Relaxed crystal structures

Fe3W3O8 (C2), relaxed in r2SCAN+U:
{"group": "C2", "cell": {"a": 10.243, "b": 5.843, "c": 11.369, "beta": 107.79}, "sites": [["Fe", "2a", 0, 0, 0], ["Fe", "2b", 0, 0.4887, 0.5], ["Fe", "4c", 0.1762, 0.9849, 0.5353], ["Fe", "4c", 0.1913, 0.498, 0.0736], ["W", "4c", 0.0104, 0.7187, 0.7525], ["W", "4c", 0.0123, 0.2754, 0.7518], ["W", "4c", 0.235, 0.4943, 0.7526], ["O", "4c", 0.1051, 0.0032, 0.8641], ["O", "4c", 0.114, 0.4942, 0.378], ["O", "4c", 0.1163, 0.9952, 0.3479], ["O", "4c", 0.1192, 0.7672, 0.1381], ["O", "4c", 0.1198, 0.2339, 0.1446], ["O", "4c", 0.1226, 0.7325, 0.6245], ["O", "4c", 0.1246, 0.2492, 0.6295], ["O", "4c", 0.1332, 0.4991, 0.8892]]}

LuFeO3 (Cmcm), relaxed in r2SCAN+U:
{"group": "Cmcm", "cell": {"a": 3.058, "b": 9.789, "c": 7.154}, "sites": [["Lu", "4c", 0, 0.2562, 0.25], ["Fe", "4a", 0, 0, 0], ["O", "4c", 0, 0.9178, 0.25], ["O", "8f", 0, 0.6389, 0.4401]]}

LuFeO3 (Cmcm), relaxed in r2SCANh:
{"group": "Cmcm", "cell": {"a": 3.056, "b": 9.734, "c": 7.124}, "sites": [["Lu", "4c", 0, 0.2562, 0.25], ["Fe", "4a", 0, 0, 0], ["O", "4c", 0, 0.919, 0.25], ["O", "8f", 0, 0.6381, 0.4404]]}

LuFeO3 (Pnma), relaxed in r2SCANh:
{"group": "Pbnm", "cell": {"a": 5.189, "b": 5.538, "c": 7.554}, "sites": [["Lu", "4c", 0.9782, 0.0722, 0.25], ["Fe", "4b", 0, 0.5, 0], ["O", "4c", 0.1225, 0.4536, 0.25], ["O", "8d", 0.6899, 0.3067, 0.0623]]}

FeHfO3 (Cmcm), relaxed in r2SCAN+U:
{"group": "Cmcm", "cell": {"a": 3.037, "b": 10.149, "c": 6.762}, "sites": [["Hf", "4c", 0, 0.252, 0.25], ["Fe", "4a", 0, 0, 0], ["O", "4c", 0, 0.8979, 0.25], ["O", "8f", 0, 0.6549, 0.4349]]}

MnHfO3 (Cmcm), relaxed in r2SCAN+U:
{"group": "Cmcm", "cell": {"a": 3.021, "b": 10.423, "c": 6.868}, "sites": [["Hf", "4c", 0, 0.2548, 0.25], ["Mn", "4a", 0, 0, 0], ["O", "4c", 0, 0.8944, 0.25], ["O", "8f", 0, 0.6566, 0.4316]]}

FeHfO3 (Pnma), relaxed in r2SCAN+U:
{"group": "Pnma", "cell": {"a": 8.628, "b": 3, "c": 8.108}, "sites": [["Fe", "4c", 0.9932, 0.25, 0.3198], ["Hf", "4c", 0.3102, 0.25, 0.511], ["O", "4c", 0.0593, 0.25, 0.8811], ["O", "4c", 0.8677, 0.25, 0.5301], ["O", "4c", 0.1938, 0.25, 0.1977]]}

Fe4Ta2O9 (C2), relaxed in r2SCAN+U:
{"group": "C2", "cell": {"a": 9.058, "b": 5.246, "c": 14.272, "beta": 90.73}, "sites": [["Fe", "4c", 0.1626, 0, 0.058], ["Fe", "4c", 0.1683, 0.9876, 0.558], ["Fe", "4c", 0.17, 0.001, 0.2643], ["Fe", "4c", 0.1698, 0.0014, 0.7646], ["Ta", "4c", 0.0009, 0.5079, 0.8932], ["Ta", "4c", 0.0049, 0.4886, 0.3933], ["O", "2a", 0, 0.207, 0], ["O", "2b", 0, 0.7604, 0.5], ["O", "4c", 0.0081, 0.1656, 0.6698], ["O", "4c", 0.0107, 0.8267, 0.1661], ["O", "4c", 0.1401, 0.6349, 0.0005], ["O", "4c", 0.1407, 0.3349, 0.5019], ["O", "4c", 0.1536, 0.6784, 0.6608], ["O", "4c", 0.1597, 0.3306, 0.1647], ["O", "4c", 0.1698, 0.6394, 0.3362], ["O", "4c", 0.1745, 0.3666, 0.8368]]}

FeHfO3 (Cmcm), relaxed in r2SCAN:
{"group": "Cmcm", "cell": {"a": 3.047, "b": 10, "c": 6.742}, "sites": [["Hf", "4c", 0, 0.2502, 0.25], ["Fe", "4a", 0, 0, 0], ["O", "4c", 0, 0.8986, 0.25], ["O", "8f", 0, 0.6531, 0.4367]]}

Fe4Ta2O9 (C2), relaxed in r2SCAN:
{"group": "C2", "cell": {"a": 8.947, "b": 5.165, "c": 14.355, "beta": 91.07}, "sites": [["Fe", "4c", 0.1613, -0.0101, 0.0609], ["Fe", "4c", 0.1709, 0.9804, 0.5614], ["Fe", "4c", 0.1786, 0, 0.2614], ["Fe", "4c", 0.1665, 0.0012, 0.7613], ["Ta", "4c", -0.0033, 0.5065, 0.8937], ["Ta", "4c", 0.0121, 0.4837, 0.3943], ["O", "2a", 0, 0.192, 0], ["O", "2b", 0, 0.7631, 0.5], ["O", "4c", 0.0011, 0.1616, 0.6703], ["O", "4c", 0.0126, 0.8274, 0.1683], ["O", "4c", 0.1428, 0.6307, -0.0006], ["O", "4c", 0.1437, 0.3274, 0.5033], ["O", "4c", 0.1511, 0.6776, 0.66], ["O", "4c", 0.1649, 0.3265, 0.1647], ["O", "4c", 0.1741, 0.6442, 0.3346], ["O", "4c", 0.1719, 0.3594, 0.8379]]}

FeHfO3 (Cc), relaxed in r2SCAN+U:
{"group": "Cc", "cell": {"a": 9.2, "b": 5.345, "c": 5.644, "beta": 122.13}, "sites": [["Fe", "4a", 0, 0.2457, 0], ["Hf", "4a", 0.2057, 0.247, 0.6278], ["O", "4a", 0.1171, 0.4364, 0.8407], ["O", "4a", 0.2542, 0.0843, 0.3307], ["O", "4a", 0.4508, 0.3804, 0.8164]]}

FeHfO3 (Pnma), relaxed in r2SCAN+U:
{"group": "Pbnm", "cell": {"a": 5.396, "b": 5.452, "c": 7.821}, "sites": [["Fe", "4c", 1.0102, 0.0344, 0.25], ["Hf", "4b", 0, 0.5, 0], ["O", "4c", 0.1199, 0.4191, 0.25], ["O", "8d", 0.6684, 0.3276, 0.0666]]}

LuFe2HfO6 (P21/m), relaxed in r2SCAN+U:
{"group": "P2_1/m", "cell": {"a": 6.145, "b": 6.986, "c": 5.156, "beta": 107.42}, "sites": [["Hf", "2e", 0.1272, 0.25, 0.5117], ["Lu", "2e", 0.6246, 0.25, 0.4981], ["Fe", "2a", 0, 0, 0], ["Fe", "2b", 0.5, 0, 0], ["O", "2e", 0.9637, 0.25, 0.8186], ["O", "2e", 0.4428, 0.25, 0.8106], ["O", "4f", 0.3025, 0.4356, 0.2963], ["O", "4f", 0.8413, 0.4351, 0.2881]]}

LuFe2HfO6 (P1), relaxed in r2SCAN+U:
{"group": "P1", "cell": {"a": 5.354, "b": 5.395, "c": 5.585, "alpha": 91.08, "beta": 117.69, "gamma": 119.66}, "sites": [["Lu", "1a", 0, 0, 0], ["Fe", "1a", 0.5661, 0.7881, 0.3466], ["Fe", "1a", 0.9847, 0.4897, 0.4806], ["Hf", "1a", 0.564, 0.2824, 0.8438], ["O", "1a", 0.0774, 0.1639, 0.6472], ["O", "1a", 0.0851, 0.4209, 0.1593], ["O", "1a", 0.4844, 0.063, 0.1469], ["O", "1a", 0.4887, 0.9083, 0.6489], ["O", "1a", 0.7279, 0.6648, 0.1467], ["O", "1a", 0.7485, 0.5684, 0.6468]]}

LuFe2HfO6 (P21), relaxed in r2SCAN+U:
{"group": "P2_1", "cell": {"a": 5.353, "b": 5.455, "c": 7.72, "beta": 90.06}, "sites": [["Lu", "2a", 0.7217, 0.072, 0.0032], ["Fe", "2a", 0.7246, 0.9771, 0.5044], ["Hf", "2a", 0.7665, 0.5124, 0.7397], ["Fe", "2a", 0.7606, 0.5129, 0.2533], ["O", "2a", 0.882, 0.4594, -0.0002], ["O", "2a", 0.6424, 0.5996, 0.4935], ["O", "2a", 0.4538, 0.2989, 0.8237], ["O", "2a", 0.4483, 0.3035, 0.1774], ["O", "2a", 0.1065, 0.6682, 0.6972], ["O", "2a", 0.0908, 0.6625, 0.3065]]}

LuFe4Hf3O12 (Cmcm), relaxed in r2SCAN+U:
{"group": "Cmcm", "cell": {"a": 6.101, "b": 19.994, "c": 6.885}, "sites": [["Lu", "4c", 0, 0.124, 0.25], ["Fe", "4a", 0, 0, 0], ["Fe", "4b", 0, 0.5, 0], ["Fe", "8d", 0.25, 0.25, 0], ["Hf", "4c", 0, 0.6282, 0.25], ["Hf", "8g", 0.2499, 0.8763, 0.25], ["O", "4c", 0, 0.4531, 0.25], ["O", "4c", 0, 0.9509, 0.25], ["O", "8f", 0, 0.1702, 0.5687], ["O", "8f", 0, 0.328, 0.0686], ["O", "8g", 0.2406, 0.7009, 0.25], ["O", "16h", 0.2313, 0.4281, 0.5617]]}

LuFe4Hf3O12 (P1), relaxed in r2SCAN+U:
{"group": "P1", "cell": {"a": 5.317, "b": 5.33, "c": 10.031, "alpha": 90.52, "beta": 104.54, "gamma": 119.76}, "sites": [["Lu", "1a", 0, 0, 0], ["Fe", "1a", 0.2777, 0.6392, 0.9199], ["Fe", "1a", 0.4919, 0.7568, 0.2347], ["Fe", "1a", 0.4995, 0.2546, 0.7548], ["Fe", "1a", 0.9857, 0.4935, 0.4962], ["Hf", "1a", 0.2913, 0.1456, 0.4346], ["Hf", "1a", 0.7762, 0.8828, 0.677], ["Hf", "1a", 0.7896, 0.3949, 0.1854], ["O", "1a", 0.0583, 0.8792, 0.5737], ["O", "1a", 0.0705, 0.4151, 0.0751], ["O", "1a", 0.1812, 0.2568, 0.8289], ["O", "1a", 0.1929, 0.7687, 0.3238], ["O", "1a", 0.3977, 0.5007, 0.5816], ["O", "1a", 0.4236, 0.0127, 0.0753], ["O", "1a", 0.5676, 0.422, 0.3289], ["O", "1a", 0.577, 0.9158, 0.8327], ["O", "1a", 0.6692, 0.668, 0.0854], ["O", "1a", 0.67, 0.1724, 0.5878], ["O", "1a", 0.9146, 0.1642, 0.3369], ["O", "1a", 0.9167, 0.658, 0.8309]]}

LuFe4Hf3O12 (P1), relaxed in r2SCAN+U:
{"group": "P1", "cell": {"a": 5.38, "b": 5.442, "c": 7.775, "alpha": 91.48, "beta": 90.19, "gamma": 89.15}, "sites": [["Lu", "1a", 0.727, 0.068, 0.002], ["Fe", "1a", 0.2504, 0.5245, 0.9753], ["Fe", "1a", 0.7353, 0.9608, 0.456], ["Fe", "1a", 0.2739, 0.4726, 0.4591], ["Hf", "1a", 0.7604, 0.4952, 0.7361], ["Hf", "1a", 0.2412, 0.0058, 0.2447], ["Fe", "1a", 0.7548, 0.5162, 0.243], ["Hf", "1a", 0.2436, -0.0156, 0.7368], ["O", "1a", 0.8809, 0.4515, -0.0023], ["O", "1a", 0.1201, 0.9365, -0.0052], ["O", "1a", 0.6329, 0.5873, 0.4967], ["O", "1a", 0.3607, 0.0934, 0.4982], ["O", "1a", 0.456, 0.28, 0.8283], ["O", "1a", 0.5784, 0.8307, 0.2005], ["O", "1a", 0.4349, 0.3236, 0.1748], ["O", "1a", 0.5529, 0.7865, 0.8319], ["O", "1a", 0.1043, 0.635, 0.688], ["O", "1a", 0.9093, 0.1906, 0.2974], ["O", "1a", 0.0661, 0.6939, 0.321], ["O", "1a", 0.8977, 0.1361, 0.694]]}

LuFe4Hf3O12 (P21/m), relaxed in r2SCAN+U:
{"group": "P2_1/m", "cell": {"a": 12.21, "b": 6.879, "c": 5.219, "beta": 106.98}, "sites": [["Hf", "2e", 0.064, 0.25, 0.5121], ["Hf", "2e", 0.3159, 0.25, 0.5049], ["Hf", "2e", 0.5637, 0.25, 0.5007], ["Lu", "2e", 0.8119, 0.25, 0.4997], ["Fe", "2a", 0, 0, 0], ["Fe", "2b", 0.5, 0, 0], ["Fe", "4f", 0.2511, -0.0001, 0.002], ["O", "2e", 0.2246, 0.25, 0.7972], ["O", "2e", 0.4757, 0.25, 0.7935], ["O", "2e", 0.7207, 0.25, 0.8081], ["O", "2e", 0.9817, 0.25, 0.8203], ["O", "4f", 0.1552, 0.4315, 0.2984], ["O", "4f", 0.413, 0.4323, 0.3065], ["O", "4f", 0.6597, 0.4415, 0.3063], ["O", "4f", 0.9217, 0.4371, 0.2902]]}

LuFe4Hf3O12 (Pc), relaxed in r2SCAN+U:
{"group": "Pc", "cell": {"a": 15.48, "b": 5.351, "c": 5.471, "beta": 88.97}, "sites": [["Fe", "2a", 0, 0.7618, 0.5], ["Hf", "2a", 0.2578, 0.7562, 0.4983], ["Hf", "2a", 0.5086, 0.7483, 0.5358], ["Hf", "2a", 0.7592, 0.76, 0.4632], ["Lu", "2a", 0.1196, 0.7277, 0.0628], ["Fe", "2a", 0.3969, 0.7492, 0.9955], ["Fe", "2a", 0.6502, 0.7427, 0.0112], ["Fe", "2a", 0.9027, 0.7249, 0.9465], ["O", "2a", 0.1262, 0.8776, 0.4495], ["O", "2a", 0.3767, 0.6155, 0.582], ["O", "2a", 0.628, 0.8911, 0.4505], ["O", "2a", 0.8773, 0.6399, 0.5752], ["O", "2a", 0.0303, 0.4453, 0.2998], ["O", "2a", 0.2075, 0.453, 0.2848], ["O", "2a", 0.2764, 0.1016, 0.6433], ["O", "2a", 0.4575, 0.0402, 0.7577], ["O", "2a", 0.5304, 0.4041, 0.3829], ["O", "2a", 0.7092, 0.4671, 0.2424], ["O", "2a", 0.7846, 0.1046, 0.6116], ["O", "2a", 0.9771, 0.084, 0.6741]]}

LuFe2HfO6 (Pc), relaxed in r2SCAN+U:
{"group": "Pc", "cell": {"a": 7.727, "b": 5.316, "c": 5.465, "beta": 87.7}, "sites": [["Fe", "2a", 0, 0.7621, 0.5], ["Hf", "2a", 0.5178, 0.7614, 0.4805], ["Lu", "2a", 0.2407, 0.7236, 0.0556], ["Fe", "2a", 0.8021, 0.7264, 0.9525], ["O", "2a", 0.2561, 0.8809, 0.4411], ["O", "2a", 0.7561, 0.6397, 0.5833], ["O", "2a", 0.0627, 0.4457, 0.2968], ["O", "2a", 0.4182, 0.4524, 0.2716], ["O", "2a", 0.5632, 0.1076, 0.6243], ["O", "2a", 0.9538, 0.0843, 0.6758]]}
